Relaxed structures: R-3m Bi2Te3(0001) on P63/m Si3N4(0001)

3 cells of Bi2Te3(0001) on 1 of Si3N4(0001), with [10-10] along [11-20]; the film is strained by −0.2% and −0.2% in the plane and +0.3% along its normal. The learned potential PET-MAD placed the film on the substrate, for up to three pairs of terminations. DFT then relaxed up to 6 Å on each side of the interface, with the rest of the substrate held and the rest of the film rigid, and the same atoms of each slab alone.

The interface (18 Bi, 52 N, 39 Si and 27 Te atoms), relaxed in r2SCAN+rVV10:
136
Lattice="7.5971 0 0 -3.7985 6.5793 0 0 0 64" pbc="T T F"
N -0.004 4.39 7.74
N 5.223 0.261 7.933
N 1.411 1.934 7.94
N 4.756 4.396 7.937
Si 0.042 2.711 8.206
Si -1.481 5.187 8.209
Si 1.431 5.266 8.204
Si 5.189 1.178 9.338
Si 2.226 1.498 9.339
Si 3.978 3.906 9.341
N 3.799 2.194 9.396
N -1.04 2.274 9.436
N 2.345 4.546 9.437
N -1.315 6.343 9.439
N 5.251 0.237 10.859
N 1.377 1.915 10.859
Si -0.185 2.654 10.911
N -0.002 4.386 10.857
N 4.764 4.431 10.86
Si 1.59 5.095 10.912
Si -1.41 5.412 10.913
Si 5.178 1.157 12.322
Si 2.211 1.518 12.322
N -1.023 2.185 12.336
N 3.799 2.193 12.326
Si 4.006 3.905 12.322
N 2.416 4.599 12.336
N -1.394 6.373 12.336
N 5.205 0.201 13.778
N 1.37 1.972 13.778
Si -0.215 2.672 13.778
N 0 4.386 13.778
N 4.821 4.407 13.778
Si 1.592 5.057 13.778
Si -1.377 5.43 13.778
Si 5.176 1.149 15.229
Si 2.206 1.522 15.229
N -1.022 2.172 15.229
N 3.799 2.193 15.229
Si 4.014 3.907 15.229
N 2.428 4.608 15.229
N -1.406 6.378 15.229
N 5.205 0.201 16.681
N 1.37 1.972 16.681
Si -0.215 2.672 16.681
N 0 4.386 16.681
N 4.821 4.407 16.681
Si 1.592 5.057 16.681
Si -1.377 5.43 16.681
Si 5.176 1.149 18.132
Si 2.206 1.522 18.132
N -1.022 2.172 18.132
N 3.799 2.193 18.132
Si 4.014 3.907 18.132
N 2.428 4.608 18.132
N -1.406 6.378 18.132
N 5.205 0.201 19.583
N 1.37 1.972 19.583
Si -0.215 2.672 19.583
N 0 4.386 19.583
N 4.821 4.407 19.583
Si 1.592 5.057 19.583
Si -1.377 5.43 19.583
Si 5.177 1.153 21.043
Si 2.208 1.519 21.043
N -1.019 2.176 21.03
N 3.799 2.193 21.042
Si 4.01 3.907 21.043
N 2.424 4.608 21.03
N -1.404 6.374 21.03
N 5.219 0.222 22.5
N 1.382 1.949 22.5
Si -0.194 2.663 22.468
N 0 4.386 22.501
N 4.796 4.408 22.5
Si 1.59 5.079 22.468
Si -1.395 5.416 22.468
N -1.027 2.208 23.923
N 2.4 4.583 23.923
N -1.37 6.364 23.924
Si 5.179 1.156 24.002
Si 2.212 1.516 24.002
N 3.8 2.193 23.996
Si 4.007 3.906 24.001
Si -0.071 2.668 25.262
Si 1.525 5.181 25.262
Si -1.45 5.307 25.263
N 5.202 0.228 25.421
N 1.398 1.96 25.42
N 4.798 4.39 25.421
N 0.001 4.385 25.502
Te 2.57 0.162 27.472
Te 6.176 2.129 27.47
Te 2.67 4.268 27.463
Bi 0.01 4.378 28.993
Bi -3.793 6.571 28.992
Bi 3.805 2.188 29.648
Te 1.268 2.189 31.316
Te -2.524 4.384 31.316
Te 1.273 6.571 31.317
Bi -1.261 2.188 33.367
Bi 2.538 4.381 33.367
Bi -1.261 6.574 33.367
Te 3.804 2.188 35.091
Te 0.005 4.381 35.091
Te -3.793 6.574 35.091
Te 1.271 2.188 38.112
Te -2.527 4.381 38.112
Te 1.271 6.574 38.112
Bi -1.261 2.188 39.836
Bi 2.538 4.381 39.836
Bi -1.261 6.574 39.836
Te 3.804 2.188 41.88
Te 0.005 4.381 41.88
Te -3.793 6.574 41.88
Bi 1.271 2.188 43.925
Bi -2.527 4.381 43.925
Bi 1.271 6.574 43.925
Te -1.261 2.188 45.648
Te 2.538 4.381 45.648
Te -1.261 6.574 45.648
Te 3.804 2.188 48.67
Te 0.005 4.381 48.67
Te -3.793 6.574 48.67
Bi 1.271 2.188 50.394
Bi -2.527 4.381 50.394
Bi 1.271 6.574 50.394
Te -1.258 2.188 52.433
Te 2.541 4.381 52.433
Te -1.258 6.574 52.433
Bi 3.807 2.189 54.501
Bi 0.009 4.382 54.501
Bi -3.79 6.575 54.501
Te 1.277 2.189 56.212
Te -2.522 4.382 56.212
Te 1.277 6.575 56.212

The strained slab of R-3m Bi2Te3(0001) alone (18 Bi and 27 Te atoms), relaxed in r2SCAN+rVV10:
45
Lattice="7.5971 0 0 -3.7985 6.5793 0 0 0 43.2" pbc="T T F"
Te -1.256 2.189 7.269
Te 2.542 4.382 7.269
Te -1.256 6.575 7.269
Bi 3.808 2.188 8.979
Bi 0.01 4.381 8.979
Bi -3.789 6.574 8.979
Te 1.276 2.188 11.047
Te -2.523 4.381 11.047
Te 1.276 6.574 11.047
Bi -1.258 2.186 13.086
Bi 2.541 4.379 13.086
Bi -1.258 6.572 13.086
Te 3.807 2.186 14.81
Te 0.009 4.379 14.81
Te -3.79 6.572 14.81
Te 1.275 2.186 17.831
Te -2.524 4.379 17.831
Te 1.275 6.572 17.831
Bi -1.258 2.186 19.555
Bi 2.541 4.379 19.555
Bi -1.258 6.572 19.555
Te 3.807 2.186 21.6
Te 0.009 4.379 21.6
Te -3.79 6.572 21.6
Bi 1.275 2.186 23.644
Bi -2.524 4.379 23.644
Bi 1.275 6.572 23.644
Te -1.258 2.186 25.368
Te 2.541 4.379 25.368
Te -1.258 6.572 25.368
Te 3.807 2.186 28.389
Te 0.009 4.379 28.389
Te -3.79 6.572 28.389
Bi 1.275 2.186 30.113
Bi -2.524 4.379 30.113
Bi 1.275 6.572 30.113
Te -1.254 2.186 32.152
Te 2.544 4.379 32.152
Te -1.254 6.572 32.152
Bi 3.811 2.187 34.221
Bi 0.012 4.38 34.221
Bi -3.786 6.573 34.221
Te 1.28 2.187 35.931
Te -2.519 4.38 35.931
Te 1.28 6.573 35.931
